Relaxed surfaces of ZnSbBi (P41212)

Miller indices refer to the conventional cell with roughly a = 6.1 Å, c = 21.6 Å. A slab's termination, or an adsorbate's site, needn't be the most stable one. Unless it was free, the lattice is the bulk crystal's, which may come from another functional.

A (001) slab (8 Bi, 8 Sb and 8 Zn atoms), relaxed in r2SCAN:
24
Lattice="6.0875 0 0 0 6.0875 0 0 0 34.0457" pbc="T T F"
Bi 1.11 4.211 7.08
Zn 5.418 2.386 7.962
Sb 3.064 3.113 8.91
Sb 5.983 0.028 8.976
Zn 3.942 5.12 10.353
Bi 2.031 0.985 10.676
Bi 5.021 3.981 12.61
Zn 0.871 2.057 12.926
Sb 5.943 0.05 14.313
Sb 2.9 2.924 14.352
Zn 3.914 0.917 15.74
Bi 1.975 5.081 16.056
Bi 5.081 1.975 17.99
Zn 0.917 3.914 18.306
Sb 2.924 2.9 19.694
Sb 0.05 5.943 19.732
Zn 2.057 0.871 21.12
Bi 3.981 5.021 21.436
Bi 0.985 2.031 23.369
Zn 5.12 3.942 23.692
Sb 3.113 3.064 25.136
Sb 0.028 5.983 25.069
Zn 2.386 5.418 26.083
Bi 4.211 1.11 26.966
